Relaxed structures from a DFT study of these cases:
- an O vacancy with added NH near the interface of amorphous HfO2 on amorphous In2O3
- an O vacancy near the interface of amorphous HfO2 on amorphous In2O3

They can include metastable forms and reference structures, such as a clean host or a free molecule. Learned potentials proposed many of the starting structures, and made any amorphous part.

A periodic cell (HHf40In52NO157, charge +4), relaxed in r2SCAN:
251
Lattice="11 0 0 0 11 0 0 0 26.2338" pbc="T T T"
O 7.778 3.692 0.022
O 10.871 9.494 0.029
O 9.544 7.171 0.347
Hf 7.701 8.122 0.284
O 5.802 9.385 0.303
O 0.055 4.549 0.436
Hf 5.769 5.368 0.358
In 1.901 5.647 0.548
O 4.032 6.317 0.459
O 1.041 0.813 0.589
In 9.79 0.238 0.663
O 7.699 0.912 0.732
O 2.764 3.655 0.982
O 2.788 9.69 1.096
In 4.17 8.18 1.34
In 5.734 0.277 1.435
In 0.799 2.877 1.425
O 3.803 1.252 1.6
O 6.665 6.978 1.612
O 8.661 9.388 1.667
O 9.913 1.991 1.912
In 10.811 8.299 1.92
O 1.689 7.256 2.019
In 7.924 2.837 2.1
O 5.657 4.508 2.139
In 2.152 0.142 2.474
O 6.128 1.939 2.69
In 4.237 3.019 2.728
O 1.066 4.765 2.907
O 0.258 10.139 3.062
O 8.262 4.649 3.181
O 1.401 1.946 3.294
O 4.365 7.429 3.335
O 5.674 10.137 3.285
In 7.564 9.197 3.379
In 6.455 5.948 3.487
In 10.192 5.319 3.613
O 10.142 7.437 3.749
In 2.426 6.399 3.778
In 10.335 1.441 3.948
O 8.301 1.947 4.12
O 3.567 4.494 4.17
O 7.249 7.563 4.502
O 2.739 10.532 4.495
In 6.381 0.92 4.61
O 4.371 1.983 4.677
In 1.653 3.583 4.658
O 10.501 3.43 4.816
In 4.301 9.019 4.782
In 0.857 9.542 5.021
O 7.953 10.411 4.984
O 2.312 8.009 5.249
In 8.283 3.636 5.403
O 6.417 5.032 5.433
O 1.383 5.559 5.582
O 10.821 0.448 5.693
O 9.273 5.487 5.687
In 9.022 7.511 5.663
In 4.833 3.695 5.836
In 3.262 0.834 6.14
O 6.731 2.429 6.212
O 5.163 10.688 6.16
O 1.913 2.542 6.456
O 10.439 8.871 6.482
O 4.689 7.895 6.557
In 9.1 10.565 6.655
In 10.851 4.839 6.927
In 2.682 6.709 6.993
In 6.048 6.334 7.141
O 7.628 7.858 7.239
O 4.223 5.17 7.281
In 0.419 1.568 7.545
O 4.281 2.295 7.495
O 9.742 3.051 7.469
O 1.97 10.849 7.625
In 5.802 9.339 7.777
In 6.102 1.372 7.869
O 7.503 10.777 8.037
O 1.6 4.946 8.162
O 10.239 6.418 8.191
O 10.248 0.062 8.403
In 3.035 3.577 8.521
In 0.486 9.23 8.55
O 7.342 5.178 8.626
O 1.816 7.646 8.648
In 8.487 7.072 9.002
O 5.743 7.643 9.046
O 4.821 10.941 9.021
In 8.742 3.482 9.293
O 1.601 2.124 9.41
In 2.769 0.286 9.59
O 6.71 2.435 9.601
In 0.722 6.015 9.692
O 9.664 8.803 9.685
In 8.784 10.806 9.94
O 10.386 4.409 10.114
O 4.147 4.156 10.193
In 6.103 4.573 10.208
O 1.413 9.951 10.441
O 9.403 1.815 10.616
O 6.902 10.125 10.75
In 5.712 0.86 10.826
In 6.108 8.135 10.948
In 0.405 2.852 11.073
O 7.994 7.156 11.079
O 3.726 0.962 11.368
O 7.774 4.304 11.391
O 1.622 4.667 11.523
O 0.417 7.092 11.461
O 3.535 7.282 11.776
In 9.665 8.248 11.795
In 1.896 8.574 11.879
In 3.586 5.125 11.957
O 5.669 6.06 12.027
O 9.162 10.305 12.043
In 8.379 2.603 12.363
O 6.759 1.292 12.562
O 1.029 1.56 12.807
O 10.253 3.621 12.891
In 0.14 5.485 12.919
In 7.619 5.804 12.917
O 6.077 8.79 12.94
In 3.156 1.912 13.089
O 4.432 3.514 13.194
In 7.35 10.424 13.262
O 9.392 6.82 13.429
O 0.208 8.969 13.377
In 10.57 10.95 13.389
O 3.116 9.02 13.531
Hf 4.589 7.603 13.553
O 9.273 1.572 14.022
O 3.774 5.823 14.207
O 1.528 3.948 14.263
O 7.247 3.885 14.25
Hf 0.16 2.597 14.636
O 6.317 6.474 14.64
O 8.75 9.485 14.668
O 3.743 0.824 14.765
O 0.625 6.394 14.78
Hf 5.253 4.368 14.861
In 2.306 10.21 14.99
Hf 10.338 8.02 15.15
O 0.597 0.441 15.207
O 6.946 0.503 15.263
O 5.073 8.997 15.305
Hf 2.227 5.405 15.528
Hf 8.003 2.392 15.552
O 9.744 3.702 15.644
O 1.195 8.689 15.883
N 4.376 9.818 15.873
O 3.531 3.811 15.99
O 5.942 2.767 16.204
O 9.006 6.531 16.17
Hf 5.056 0.896 16.4
Hf 7.052 6.84 16.533
O 3.27 7.105 16.508
Hf 8.167 10.306 16.526
O 9.274 1.019 16.578
O 0.921 2.441 16.626
O 5.578 5.385 16.789
O 9.823 9.118 16.902
H 3.975 6.697 17.038
O 7.013 8.694 17.07
Hf 9.416 4.805 17.281
O 8.058 3.306 17.445
O 1.639 5.019 17.402
Hf 0.1 0.807 17.486
O 3.458 1.029 17.599
Hf 2.55 3.125 17.704
Hf 1.964 8.263 17.667
O 6.231 0.03 17.781
Hf 6.265 4.031 18.051
O 0.26 7.222 18.114
O 7.655 5.662 18.224
O 0.996 10.111 18.272
O 4.464 3.275 18.535
O 3.343 9.281 18.698
O 8.541 10.37 18.69
O 10.545 4.409 18.832
O 1.48 1.659 18.999
Hf 9.987 8.743 18.967
O 10.055 1.561 19.076
O 5.68 7.665 19.058
Hf 6.623 9.499 19.079
O 2.723 6.914 19.299
Hf 2.849 0.124 19.415
Hf 1.077 5.785 19.442
O 8.245 7.943 19.475
O 2.194 3.945 19.635
O 6.064 4.511 20.091
Hf 0.201 2.912 20.181
Hf 7.029 6.505 20.277
O 4.912 10.092 20.304
Hf 4.034 8.076 20.371
Hf 8.905 0.587 20.462
Hf 4.173 3.511 20.541
O 10.37 9.99 20.492
O 3.842 1.512 20.647
O 7.153 1.79 20.609
O 0.035 7.458 20.571
O 7.292 10.212 21.009
O 8.493 5.171 21.098
O 0.291 4.869 21.217
O 1.906 10.692 21.232
O 9.557 2.482 21.371
O 5.411 7.032 21.418
Hf 5.696 0.612 21.609
Hf 7.46 3.517 21.785
Hf 0.767 9.075 21.821
O 3.255 4.674 21.894
O 2.655 8.085 21.896
O 1.133 2.43 21.965
O 7.874 7.464 22.037
Hf 9.877 6.417 22.067
O 5.375 2.815 22.176
O 9.255 0.174 22.463
O 9.981 8.48 22.775
O 4.226 10.962 22.804
Hf 2.443 1.028 22.88
O 6.419 4.931 22.939
Hf 8.094 9.553 22.923
Hf 1.392 4.382 23.011
O 0.755 6.457 23.091
Hf 10.198 1.796 23.341
Hf 6.357 6.912 23.384
O 6.764 0.366 23.485
O 8.157 2.885 23.535
Hf 4.46 4.398 23.57
O 6.16 8.927 23.559
O 2.989 2.82 23.781
O 4.479 6.465 23.814
O 1.149 9.052 23.849
O 0.774 0.597 23.857
Hf 2.579 7.308 23.941
O 10.784 3.671 23.98
O 9.358 6.219 24.036
O 2.537 5.206 24.476
Hf 5 10.292 24.582
Hf 10.465 7.907 24.809
O 8.546 9.018 24.847
O 3.113 0.455 24.904
O 3.509 8.901 24.895
O 9.324 1.224 25.072
Hf 7.374 1.839 25.123
O 6.87 6.596 25.336
O 5.114 3.825 25.406
In 9.458 4.675 25.416
O 5.484 1.078 25.609
O 1.286 7.3 25.584
Hf 1.768 10.125 25.597
In 3.607 2.255 25.881

A periodic cell (HHf40In52NO157, charge +4, net moment 2 μB), relaxed in r2SCAN:
251
Lattice="11 0 0 0 11 0 0 0 26.2338" pbc="T T T"
O 7.781 3.699 0.01
O 10.872 9.503 0.021
Hf 5.765 5.382 0.348
O 9.543 7.177 0.334
Hf 7.702 8.131 0.273
O 5.804 9.397 0.293
O 0.054 4.559 0.43
O 4.029 6.331 0.449
In 1.899 5.658 0.543
O 1.043 0.823 0.581
In 9.791 0.247 0.653
O 7.701 0.921 0.724
O 2.764 3.665 0.973
O 2.787 9.699 1.088
In 4.175 8.195 1.33
In 5.736 0.288 1.424
In 0.801 2.886 1.415
O 3.805 1.262 1.59
O 6.662 6.992 1.603
O 8.663 9.394 1.659
O 9.915 2 1.903
In 10.81 8.31 1.911
O 1.684 7.266 2.013
In 7.926 2.846 2.089
O 5.657 4.52 2.128
In 2.154 0.151 2.466
O 6.129 1.95 2.68
In 4.238 3.029 2.719
O 1.07 4.773 2.898
O 0.258 10.15 3.055
O 8.265 4.658 3.168
O 1.404 1.955 3.285
O 4.362 7.442 3.325
O 5.675 10.148 3.275
In 7.563 9.205 3.369
In 6.463 5.954 3.475
In 10.195 5.327 3.603
O 10.14 7.445 3.739
In 2.427 6.41 3.769
In 10.337 1.447 3.938
O 8.303 1.954 4.11
O 3.569 4.503 4.162
O 7.247 7.571 4.493
O 2.74 10.541 4.487
In 6.383 0.929 4.6
In 1.655 3.591 4.649
O 4.372 1.991 4.667
O 10.503 3.437 4.805
In 4.301 9.028 4.773
In 0.858 9.551 5.013
O 7.952 10.418 4.977
O 2.313 8.019 5.242
In 8.288 3.641 5.396
O 6.421 5.037 5.421
O 1.384 5.568 5.573
In 9.024 7.52 5.65
O 10.82 0.456 5.685
O 9.275 5.495 5.677
In 4.835 3.703 5.826
In 3.263 0.843 6.13
O 6.733 2.435 6.204
O 5.164 10.697 6.153
O 1.913 2.551 6.447
O 4.69 7.904 6.549
O 10.441 8.878 6.473
In 9.1 10.57 6.647
In 10.852 4.849 6.919
In 2.683 6.716 6.984
In 6.052 6.343 7.126
O 7.63 7.867 7.226
O 4.227 5.179 7.269
In 0.417 1.577 7.534
O 4.28 2.303 7.486
O 9.739 3.061 7.457
O 1.971 10.857 7.616
In 5.801 9.346 7.769
In 6.101 1.379 7.859
O 7.503 10.783 8.034
O 1.602 4.956 8.154
O 10.244 6.429 8.183
O 10.249 0.07 8.393
In 3.033 3.584 8.511
In 0.491 9.237 8.541
O 7.344 5.187 8.614
O 1.822 7.654 8.639
In 8.489 7.08 8.987
O 5.754 7.653 9.039
O 4.822 10.949 9.014
In 8.739 3.491 9.282
O 1.595 2.134 9.399
In 2.766 0.297 9.58
O 6.705 2.446 9.59
In 0.726 6.025 9.686
O 9.667 8.809 9.67
In 8.782 10.812 9.927
O 10.386 4.42 10.1
O 4.142 4.174 10.179
In 6.1 4.587 10.195
O 1.421 9.955 10.436
O 9.395 1.824 10.606
In 5.704 0.875 10.816
O 6.897 10.135 10.762
In 6.117 8.135 10.945
In 0.396 2.861 11.062
O 8.011 7.161 11.068
O 3.717 0.981 11.355
O 7.774 4.313 11.379
O 1.624 4.672 11.516
O 0.443 7.103 11.46
O 3.549 7.301 11.788
In 9.688 8.25 11.778
In 3.589 5.149 11.943
In 1.922 8.593 11.884
O 5.678 6.064 11.993
O 9.179 10.302 12.017
In 8.37 2.614 12.355
O 6.754 1.3 12.548
O 1.012 1.57 12.791
O 10.239 3.638 12.883
In 0.155 5.492 12.921
In 7.636 5.816 12.892
O 6.139 8.757 12.955
In 3.131 1.941 13.068
O 4.421 3.529 13.17
In 7.363 10.427 13.221
O 9.413 6.835 13.421
O 0.248 8.989 13.376
In 10.556 10.955 13.383
O 3.178 9.061 13.531
Hf 4.629 7.608 13.563
O 9.259 1.574 14.009
O 7.227 3.838 14.244
O 1.508 3.959 14.247
O 3.785 5.835 14.217
Hf 0.14 2.605 14.627
O 6.352 6.412 14.598
O 8.79 9.5 14.64
O 3.709 0.821 14.728
Hf 5.244 4.352 14.846
O 0.641 6.42 14.786
In 2.308 10.261 14.925
Hf 10.365 8.037 15.141
O 0.581 0.456 15.19
O 6.931 0.456 15.221
Hf 7.981 2.377 15.542
Hf 2.227 5.397 15.531
N 4.934 8.717 15.524
O 9.722 3.699 15.635
O 1.273 8.744 15.868
O 3.519 3.801 15.972
O 4.332 9.617 16.145
O 5.899 2.699 16.205
O 8.993 6.543 16.161
Hf 5.046 0.833 16.327
Hf 7.024 6.839 16.503
Hf 8.184 10.299 16.504
O 9.262 1.024 16.564
O 0.916 2.436 16.608
O 3.221 7.026 16.58
O 5.569 5.362 16.762
O 9.855 9.13 16.881
H 3.93 6.629 17.11
O 7.056 8.691 17.056
Hf 9.393 4.81 17.267
O 8.031 3.306 17.424
O 1.611 4.982 17.394
Hf 0.09 0.809 17.474
O 3.484 1.007 17.578
O 6.241 0.011 17.726
Hf 2.544 3.114 17.692
Hf 1.967 8.278 17.672
Hf 6.246 4.021 18.044
O 0.278 7.236 18.092
O 7.63 5.666 18.202
O 0.98 10.125 18.266
O 4.442 3.289 18.534
O 8.554 10.376 18.673
O 10.517 4.422 18.826
O 3.28 9.27 18.79
O 1.481 1.662 18.98
O 5.678 7.685 19.043
Hf 9.995 8.755 18.957
O 10.054 1.572 19.064
Hf 6.629 9.512 19.062
O 2.738 6.882 19.319
Hf 2.846 0.14 19.423
Hf 1.077 5.782 19.425
O 8.254 7.947 19.46
O 2.177 3.94 19.631
O 6.06 4.516 20.078
Hf 0.197 2.923 20.169
Hf 7.033 6.514 20.255
O 4.928 10.12 20.277
Hf 4.03 8.069 20.377
Hf 8.908 0.595 20.453
Hf 4.163 3.525 20.537
O 10.369 9.998 20.485
O 7.151 1.798 20.594
O 0.038 7.469 20.553
O 3.83 1.527 20.651
O 7.302 10.22 20.994
O 8.488 5.181 21.086
O 0.286 4.88 21.206
O 1.896 10.711 21.235
O 9.554 2.492 21.36
O 5.423 7.026 21.407
Hf 5.697 0.621 21.597
Hf 7.457 3.525 21.774
Hf 0.768 9.084 21.813
O 3.251 4.689 21.888
O 2.659 8.101 21.9
O 1.125 2.441 21.959
O 7.878 7.476 22.023
Hf 9.876 6.429 22.052
O 5.374 2.826 22.164
O 9.258 0.185 22.454
O 9.983 8.49 22.764
O 4.226 10.968 22.791
Hf 2.444 1.04 22.874
O 6.422 4.933 22.939
Hf 8.095 9.563 22.91
Hf 1.389 4.395 23.003
O 0.755 6.47 23.079
Hf 10.2 1.808 23.331
Hf 6.365 6.917 23.371
O 6.765 0.37 23.471
O 8.157 2.889 23.521
O 6.16 8.932 23.547
Hf 4.46 4.41 23.562
O 2.989 2.833 23.772
O 4.483 6.477 23.805
O 1.148 9.063 23.843
O 0.776 0.612 23.857
Hf 2.581 7.319 23.938
O 10.781 3.685 23.973
O 9.355 6.23 24.021
O 2.536 5.218 24.467
Hf 5.002 10.301 24.57
Hf 10.466 7.917 24.798
O 8.547 9.027 24.836
O 3.118 0.466 24.894
O 3.509 8.912 24.889
O 9.326 1.233 25.063
Hf 7.379 1.849 25.114
O 6.871 6.604 25.328
O 5.111 3.837 25.399
In 9.458 4.692 25.409
O 5.487 1.088 25.597
O 1.284 7.307 25.576
Hf 1.768 10.139 25.587
In 3.609 2.266 25.872

A periodic cell (HHf40In52NO157, charge +3, net moment 1 μB), relaxed in r2SCAN:
251
Lattice="11 0 0 0 11 0 0 0 26.2338" pbc="T T T"
Hf 7.75 8.151 0.222
O 5.883 9.456 0.232
Hf 5.677 5.444 0.344
O 9.568 7.158 0.266
O 0.115 4.578 0.387
In 1.901 5.728 0.525
O 3.99 6.431 0.498
In 9.867 0.281 0.605
O 1.094 0.798 0.603
O 7.752 0.933 0.73
O 2.799 3.692 0.986
O 2.854 9.639 1.119
In 5.775 0.326 1.392
In 0.839 2.924 1.446
In 4.394 8.265 1.427
O 3.825 1.257 1.582
O 6.579 7.138 1.627
O 8.69 9.358 1.655
O 9.958 2.016 1.884
In 10.753 8.318 1.912
In 7.96 2.843 2.072
O 5.636 4.567 2.113
O 1.544 7.217 2.057
In 2.174 0.126 2.463
O 6.134 1.983 2.668
In 4.231 3.036 2.717
O 1.042 4.721 2.92
O 8.279 4.678 3.102
O 0.244 10.156 3.065
O 5.661 10.106 3.196
O 1.425 1.932 3.303
In 7.545 9.149 3.345
O 4.314 7.434 3.386
In 6.504 5.92 3.475
In 10.19 5.326 3.639
O 10.046 7.45 3.748
In 2.397 6.395 3.771
In 10.343 1.408 3.914
O 8.301 1.932 4.088
O 3.541 4.475 4.18
O 7.182 7.554 4.52
O 2.716 10.514 4.502
In 6.371 0.9 4.577
O 4.373 1.949 4.66
In 1.621 3.571 4.683
O 10.471 3.394 4.805
In 4.267 8.995 4.835
In 0.821 9.536 5.029
O 7.913 10.383 4.961
O 2.269 7.998 5.263
O 6.428 4.975 5.424
In 8.311 3.563 5.457
O 1.315 5.555 5.57
O 10.768 0.432 5.692
O 9.246 5.468 5.678
In 8.969 7.495 5.679
In 4.83 3.661 5.822
In 3.239 0.815 6.141
O 6.733 2.353 6.214
O 5.131 10.632 6.157
O 1.883 2.519 6.469
O 10.396 8.853 6.485
O 4.632 7.857 6.622
In 9.043 10.536 6.654
In 10.793 4.877 6.975
In 2.642 6.689 6.988
In 6.019 6.287 7.138
O 4.188 5.137 7.25
O 7.571 7.835 7.228
In 0.369 1.541 7.539
O 4.258 2.278 7.476
O 9.69 3.057 7.455
O 1.923 10.835 7.626
In 5.752 9.287 7.842
In 6.057 1.327 7.876
O 1.568 4.965 8.149
O 7.45 10.723 8.07
O 10.118 6.416 8.265
O 10.181 0.042 8.404
In 2.987 3.56 8.502
O 7.294 5.121 8.607
O 1.766 7.646 8.627
In 0.413 9.213 8.58
O 4.762 10.906 9.022
In 8.321 7.09 9.071
O 5.835 7.609 9.119
In 8.727 3.482 9.316
O 1.557 2.106 9.386
In 2.709 0.266 9.601
O 6.655 2.352 9.618
In 0.694 6.037 9.697
O 9.582 8.791 9.698
In 8.679 10.768 9.955
O 10.418 4.382 10.084
O 4.055 4.139 10.178
In 6.048 4.453 10.177
O 1.38 9.919 10.472
O 9.369 1.78 10.595
In 5.636 0.792 10.858
O 6.768 10.014 10.868
In 0.404 2.846 11.062
In 5.83 7.996 11.128
O 7.89 7.207 11.168
O 7.817 4.25 11.314
O 3.651 0.942 11.386
O 1.642 4.732 11.514
O 0.438 7.144 11.455
O 5.684 5.839 11.803
In 9.625 8.227 11.808
In 3.621 5.224 11.969
O 3.702 7.487 11.961
In 1.912 8.621 11.984
O 9.095 10.286 12.034
In 8.333 2.562 12.342
O 6.714 1.257 12.559
O 0.979 1.544 12.743
In 7.573 5.771 12.849
O 10.241 3.613 12.858
In 0.11 5.485 12.858
In 3.091 1.942 13.103
O 5.926 8.754 13.145
O 4.417 3.499 13.176
In 7.282 10.35 13.236
In 10.542 10.967 13.3
O 9.375 6.755 13.409
O 0.141 8.972 13.359
O 2.965 9.16 13.741
O 9.223 1.564 13.984
O 3.765 5.85 14.126
Hf 4.431 7.84 14.056
O 7.222 3.847 14.225
O 1.562 3.869 14.215
Hf 0.098 2.608 14.587
O 6.318 6.454 14.604
O 0.633 6.354 14.7
O 8.713 9.385 14.672
O 3.6 0.86 14.799
Hf 5.24 4.307 14.834
O 0.442 0.516 15.146
Hf 10.369 7.999 15.129
O 6.945 0.448 15.206
In 2.166 10.368 15.234
Hf 7.939 2.338 15.539
Hf 2.215 5.358 15.458
O 9.711 3.681 15.617
O 4.841 9.349 15.674
O 1.214 8.586 15.824
O 3.534 3.826 15.96
O 5.892 2.671 16.203
O 9.105 6.5 16.202
Hf 5.021 0.617 16.297
O 3.412 7.074 16.326
Hf 7.125 6.781 16.456
Hf 8.18 10.271 16.497
O 9.226 1.004 16.56
O 0.922 2.47 16.6
N 3.941 9.695 16.621
O 5.621 5.366 16.735
H 4.094 6.596 16.838
O 9.917 9.164 16.901
O 7.074 8.605 17.05
Hf 9.419 4.742 17.28
Hf 0.099 0.872 17.431
O 8.053 3.256 17.43
O 1.658 5.047 17.354
Hf 2.187 8.342 17.567
O 1.531 10.436 17.622
O 3.665 1.233 17.71
Hf 2.603 3.116 17.688
O 6.33 10.947 17.69
Hf 6.269 4.01 18.013
O 0.472 7.348 18.081
O 7.665 5.628 18.19
O 4.422 3.53 18.547
O 8.566 10.326 18.677
O 10.583 4.478 18.83
Hf 9.996 8.649 18.914
O 10.05 1.637 19.037
O 1.469 1.668 19.005
Hf 6.645 9.475 19.039
O 5.665 7.671 19.069
O 2.958 6.773 19.163
Hf 2.862 0.181 19.371
Hf 1.185 5.827 19.366
O 2.518 9.171 19.449
O 8.264 7.897 19.458
O 2.183 3.94 19.628
O 6.134 4.485 20.097
O 4.844 10.103 20.063
Hf 0.228 2.966 20.178
O 10.579 10.019 20.221
Hf 7.03 6.485 20.27
Hf 8.922 0.604 20.366
Hf 4.029 8.016 20.368
O 7.184 1.783 20.546
Hf 4.184 3.562 20.538
O 0.075 7.426 20.51
O 3.896 1.564 20.592
O 7.255 10.209 20.96
O 8.521 5.191 21.084
O 0.356 4.917 21.214
O 9.558 2.527 21.332
O 1.893 10.858 21.313
Hf 5.68 0.642 21.533
O 5.444 6.999 21.454
Hf 7.497 3.512 21.736
Hf 0.896 9.115 21.675
O 3.274 4.703 21.913
O 2.694 7.992 21.924
O 1.128 2.477 21.993
Hf 9.921 6.447 22.01
O 7.904 7.499 22
O 5.413 2.808 22.155
O 9.335 0.156 22.32
O 10.055 8.539 22.65
O 4.245 10.971 22.749
Hf 2.424 1.048 22.93
O 6.463 4.911 22.943
Hf 8.116 9.574 22.856
Hf 1.388 4.415 23.031
O 0.714 6.476 23.175
Hf 10.201 1.824 23.295
O 6.79 0.353 23.412
Hf 6.451 6.891 23.388
O 8.172 2.849 23.485
O 6.203 8.905 23.549
Hf 4.496 4.408 23.569
O 3.014 2.853 23.808
O 1.214 9.109 23.759
O 0.768 0.68 23.923
O 4.563 6.455 23.88
Hf 2.65 7.335 23.939
O 10.755 3.706 23.964
O 9.305 6.285 23.974
O 2.554 5.253 24.486
Hf 5.056 10.32 24.524
Hf 10.521 7.944 24.701
O 3.581 8.918 24.85
O 8.594 9.02 24.776
O 3.148 0.433 24.91
O 9.32 1.162 24.998
Hf 7.42 1.867 25.104
O 5.11 3.871 25.43
In 9.48 4.788 25.419
O 6.906 6.581 25.374
O 5.523 1.123 25.561
O 1.354 7.445 25.574
Hf 1.832 10.053 25.609
In 3.61 2.259 25.878
O 7.865 3.664 26.211
O 10.889 9.505 26.222

A periodic cell (HHf40In52NO157, charge +2), relaxed in r2SCAN:
251
Lattice="11 0 0 0 11 0 0 0 26.2338" pbc="T T T"
O 10.863 9.471 0.021
Hf 7.685 8.137 0.239
O 5.813 9.458 0.248
Hf 5.514 5.483 0.312
O 9.486 7.149 0.296
O 10.936 4.543 0.427
O 1.054 0.809 0.546
O 3.823 6.448 0.531
In 9.796 0.213 0.613
O 7.705 0.849 0.712
In 1.738 5.687 0.698
O 2.695 3.669 0.976
O 2.787 9.673 1.13
In 5.714 0.332 1.382
In 0.745 2.866 1.371
In 4.304 8.278 1.426
O 3.769 1.268 1.581
O 6.448 7.195 1.65
O 8.646 9.348 1.677
O 9.889 1.957 1.866
In 10.694 8.352 1.931
In 7.923 2.855 2.029
O 5.553 4.611 2.085
O 1.494 7.309 2.126
In 2.125 0.15 2.461
O 6.093 2.016 2.618
In 4.177 3.065 2.684
O 1.022 4.801 2.867
O 8.219 4.691 3.086
O 0.19 10.207 3.093
O 5.625 10.159 3.222
O 1.366 1.963 3.263
In 6.452 5.944 3.447
O 4.25 7.485 3.409
In 7.484 9.166 3.355
In 10.139 5.344 3.587
O 9.978 7.457 3.738
In 2.353 6.46 3.816
In 10.291 1.403 3.892
O 8.254 1.954 4.06
O 3.494 4.506 4.166
In 6.345 0.937 4.542
O 7.132 7.566 4.526
O 2.694 10.549 4.486
O 4.349 1.989 4.628
In 1.566 3.611 4.634
O 10.424 3.425 4.708
In 4.249 9.04 4.852
O 7.897 10.408 4.958
In 0.812 9.601 5.059
O 2.246 8.054 5.322
In 8.288 3.596 5.42
O 6.396 5.006 5.398
O 1.277 5.587 5.562
O 10.731 0.477 5.691
O 9.228 5.491 5.675
In 8.944 7.52 5.658
In 4.789 3.702 5.796
In 3.216 0.869 6.103
O 5.124 10.683 6.146
O 6.7 2.396 6.176
O 1.849 2.562 6.42
O 10.374 8.881 6.48
O 4.635 7.894 6.635
In 9.021 10.564 6.656
In 10.766 4.931 6.995
In 2.632 6.718 7.007
In 6.025 6.314 7.114
O 4.184 5.176 7.24
O 7.569 7.876 7.219
O 9.665 3.089 7.401
In 0.353 1.588 7.52
O 4.227 2.312 7.458
O 1.908 10.866 7.554
In 6.034 1.342 7.812
In 5.767 9.305 7.843
O 1.571 5.013 8.13
O 7.45 10.76 8.087
O 10.117 6.477 8.286
O 10.18 0.079 8.392
In 2.98 3.6 8.506
O 7.295 5.161 8.581
O 1.765 7.676 8.646
In 0.387 9.222 8.556
O 4.771 10.915 8.968
In 8.3 7.133 9.081
O 5.879 7.638 9.14
In 8.711 3.484 9.288
O 1.552 2.141 9.351
In 2.713 0.301 9.513
O 6.649 2.394 9.543
In 0.699 6.046 9.715
O 9.571 8.836 9.703
O 10.454 4.349 9.965
In 8.709 10.815 9.971
O 4.051 4.196 10.171
In 6.047 4.491 10.152
O 1.38 9.973 10.383
O 9.351 1.821 10.598
In 5.671 0.829 10.772
O 6.743 10.021 10.882
In 0.399 2.893 11.068
O 7.922 7.245 11.194
In 5.818 7.999 11.164
O 3.689 1.005 11.25
O 7.83 4.278 11.271
O 1.667 4.796 11.502
O 0.442 7.163 11.451
O 5.715 5.883 11.76
In 9.65 8.269 11.814
In 1.872 8.691 11.905
In 3.643 5.344 11.959
O 3.666 7.553 11.981
O 9.075 10.337 12.05
In 8.338 2.619 12.367
O 6.706 1.302 12.498
O 1.104 1.762 12.756
In 7.644 5.789 12.822
In 3.175 2.092 12.898
O 10.243 3.731 12.851
In 0.235 5.564 12.971
O 4.466 3.642 13.111
In 7.212 10.362 13.144
O 5.942 8.714 13.193
O 0.139 8.99 13.3
O 9.436 6.786 13.44
O 2.949 9.353 13.59
In 10.321 10.866 13.608
O 9.294 1.664 13.996
O 3.9 5.972 14.148
Hf 4.308 8.029 14.143
O 7.295 3.781 14.185
O 1.509 4.202 14.29
Hf 0.207 2.732 14.546
O 3.783 1.03 14.572
O 6.469 6.336 14.604
O 8.81 9.492 14.657
Hf 5.325 4.388 14.791
O 0.775 6.595 14.79
In 2.284 10.605 15.038
O 7.064 0.456 15.104
O 0.513 0.681 15.091
Hf 10.341 7.998 15.157
Hf 2.395 5.622 15.55
O 4.847 9.653 15.547
Hf 8.062 2.337 15.564
O 9.741 3.646 15.686
O 0.939 9.117 15.847
O 3.596 3.914 15.919
Hf 5.19 0.752 15.994
O 5.96 2.68 16.12
O 3.223 7.531 16.083
O 9.092 6.38 16.163
H 5.43 9.202 16.206
Hf 7.131 6.742 16.462
O 9.31 0.867 16.594
O 1.014 2.539 16.56
Hf 8.188 10.209 16.554
O 5.661 5.324 16.742
O 6.803 8.599 16.979
O 9.612 8.791 16.974
N 2.55 10.984 17.173
Hf 9.4 4.727 17.328
Hf 0.292 0.792 17.429
O 3.62 1.012 17.425
O 1.87 5.134 17.425
Hf 2.09 8.6 17.425
O 6.361 0.052 17.521
O 8.05 3.223 17.492
Hf 2.599 3.212 17.611
Hf 6.245 3.952 18.03
O 0.674 7.346 18.086
O 7.638 5.636 18.229
O 0.715 10.018 18.408
O 4.466 3.176 18.53
O 10.684 4.423 18.757
O 8.473 10.137 18.764
O 1.571 1.66 18.919
Hf 10.179 8.683 18.999
O 10.149 1.472 19.054
Hf 6.463 9.74 19.062
O 3.141 8.998 19.157
Hf 2.862 0.075 19.418
Hf 1.255 5.816 19.407
O 5.877 7.872 19.374
O 2.17 3.876 19.618
O 3.183 6.262 19.636
O 8.997 7.267 19.832
O 4.903 10.701 19.901
O 6.086 4.481 20.05
Hf 0.249 2.899 20.125
Hf 7.135 6.431 20.25
Hf 8.93 0.544 20.436
Hf 4.101 3.595 20.515
O 7.177 1.782 20.566
O 0.441 7.536 20.589
Hf 4.029 7.695 20.555
O 10.308 9.946 20.586
O 3.634 1.646 20.811
O 7.153 10.217 20.999
O 0.293 4.931 21.148
O 8.444 5.115 21.24
O 1.91 10.696 21.2
O 9.577 2.459 21.308
O 5.479 6.69 21.524
Hf 5.624 0.747 21.566
Hf 7.455 3.466 21.811
Hf 9.871 6.542 21.85
O 3.207 4.661 21.949
Hf 0.824 9.111 21.864
O 1.095 2.466 21.964
O 7.817 7.55 22.004
O 5.375 2.815 22.133
O 2.761 8.033 22.073
O 9.156 0.197 22.439
O 9.985 8.507 22.729
O 4.223 10.868 22.712
Hf 2.476 1.05 22.81
Hf 8.017 9.544 22.884
Hf 1.314 4.439 22.994
O 6.449 4.779 23.136
O 0.633 6.456 23.16
Hf 10.216 1.77 23.272
Hf 6.497 6.782 23.418
O 6.72 0.31 23.481
O 8.196 2.784 23.504
Hf 4.43 4.38 23.599
O 6.137 8.818 23.604
O 0.774 0.515 23.705
O 2.997 2.788 23.806
O 9.189 6.242 23.898
O 1.155 8.979 23.901
O 10.758 3.639 23.982
O 4.576 6.409 24.005
Hf 2.613 7.269 24.06
O 2.507 5.195 24.449
Hf 5.003 10.275 24.535
Hf 10.44 7.836 24.739
O 3.106 0.411 24.846
O 8.527 9.001 24.812
O 9.36 1.142 25.022
O 3.515 8.881 24.951
Hf 7.414 1.763 25.096
In 9.386 4.691 25.308
O 6.881 6.533 25.44
O 4.982 3.862 25.489
O 5.465 1.105 25.566
O 1.23 7.256 25.625
Hf 1.785 10.078 25.601
In 3.542 2.229 25.866
O 7.823 3.564 26.178
